Relaxed crystal structures

Hf5C4O (I4/m), relaxed in r2SCAN:
{"group": "I4/m", "cell": {"a": 7.33, "c": 4.596}, "sites": [["Hf", "2b", 0, 0, 0.5], ["Hf", "8h", 0.309, 0.1064, 0], ["C", "8h", 0.2036, 0.4013, 0], ["O", "2a", 0, 0, 0]]}
